Relaxed crystal structures

BiGaSe3 (Ama2), relaxed in vdW-DF3-opt2:
{"group": "Ama2", "cell": {"a": 4.041, "b": 22.07, "c": 6.501}, "sites": [["Bi", "4b", 0.25, 0.1612, 0], ["Ga", "4b", 0.25, 0.3853, 0.0488], ["Se", "4b", 0.25, 0.0657, 0.7091], ["Se", "4b", 0.25, 0.2859, 0.213], ["Se", "4b", 0.25, 0.4146, 0.6943]]}

TlBiO3 (R-3), relaxed in vdW-DF3-opt2:
{"group": "R-3", "cell": {"a": 5.718, "c": 20.018}, "sites": [["Tl", "6c", 0, 0, 0.1279], ["Bi", "6c", 0, 0, 0.3347], ["O", "18f", 0.3828, 0.0025, 0.0599]]}

TlSbO3 (R-3), relaxed in vdW-DF3-opt2:
{"group": "R-3", "cell": {"a": 5.389, "c": 21.309}, "sites": [["Tl", "6c", 0, 0, 0.1235], ["Sb", "6c", 0, 0, 0.3336], ["O", "18f", 0.3831, 0.0003, 0.0529]]}

AlSbO3 (R-3), relaxed in vdW-DF3-opt2:
{"group": "R-3", "cell": {"a": 4.917, "c": 20.29}, "sites": [["Sb", "6c", 0, 0, 0.099], ["Al", "6c", 0, 0, 0.3333], ["O", "18f", 0.3545, -0.0002, 0.0514]]}

InSbO3 (R-3), relaxed in vdW-DF3-opt2:
{"group": "R-3", "cell": {"a": 5.43, "c": 19.753}, "sites": [["Sb", "6c", 0, 0, 0.1062], ["In", "6c", 0, 0, 0.3338], ["O", "18f", 0.3286, 0.0006, 0.06]]}

InPO3 (P21), relaxed in vdW-DF3-opt2:
{"group": "P2_1", "cell": {"a": 5.821, "b": 4.476, "c": 6.318, "beta": 106.29}, "sites": [["In", "2a", 0.7502, 0.919, 0.4097], ["P", "2a", 0.8238, 0.41, -0.0368], ["O", "2a", 0.9136, 0.0648, -0.0095], ["O", "2a", 0.7088, 0.4774, 0.1422], ["O", "2a", 0.6855, 0.4577, 0.7251]]}

BiAlO3 (R-3), relaxed in vdW-DF3-opt2:
{"group": "R-3", "cell": {"a": 5.031, "c": 19.435}, "sites": [["Bi", "6c", 0, 0, 0.1051], ["Al", "6c", 0, 0, 0.3336], ["O", "18f", 0.3678, 0.0004, 0.0538]]}

BiGaO3 (R-3), relaxed in vdW-DF3-opt2:
{"group": "R-3", "cell": {"a": 5.221, "c": 18.361}, "sites": [["Bi", "6c", 0, 0, 0.112], ["Ga", "6c", 0, 0, 0.3347], ["O", "18f", 0.3641, 0.0022, 0.0598]]}

BiInO3 (R-3), relaxed in vdW-DF3-opt2:
{"group": "R-3", "cell": {"a": 5.837, "c": 14.818}, "sites": [["Bi", "6c", 0, 0, 0.136], ["In", "6c", 0, 0, 0.3559], ["O", "18f", 0.4046, 0.0352, 0.0826]]}

BiInO3 (P-3), relaxed in vdW-DF3-opt2:
{"group": "P-3", "cell": {"a": 5.858, "c": 14.38}, "sites": [["In", "2d", "1/3", "2/3", 0.021], ["In", "2d", "1/3", "2/3", 0.8082], ["In", "2c", 0, 0, 0.3649], ["Bi", "2c", 0, 0, 0.1409], ["Bi", "2d", "1/3", "2/3", 0.3028], ["Bi", "2d", "1/3", "2/3", 0.541], ["O", "6g", 0.4032, 0.0283, 0.0873], ["O", "6g", 0.3059, 0.2492, 0.2599], ["O", "6g", 0.2837, 0.9087, 0.4226]]}

TlAsO3 (R-3), relaxed in r2SCAN+rVV10:
{"group": "R-3", "cell": {"a": 4.884, "c": 22.699}, "sites": [["Tl", "6c", 0, 0, 0.1179], ["As", "6c", 0, 0, 0.3333], ["O", "18f", 0.3824, -0.0001, 0.0456]]}

TlAsO3 (R-3), relaxed in vdW-DF3-opt2:
{"group": "R-3", "cell": {"a": 4.937, "c": 23.202}, "sites": [["Tl", "6c", 0, 0, 0.1157], ["As", "6c", 0, 0, 0.3333], ["O", "18f", 0.3838, -0.0001, 0.0452]]}

BiAlO3 (R-3), relaxed in r2SCAN+rVV10:
{"group": "R-3", "cell": {"a": 4.976, "c": 19.683}, "sites": [["Bi", "6c", 0, 0, 0.1037], ["Al", "6c", 0, 0, 0.3335], ["O", "18f", 0.366, 0.0002, 0.0528]]}
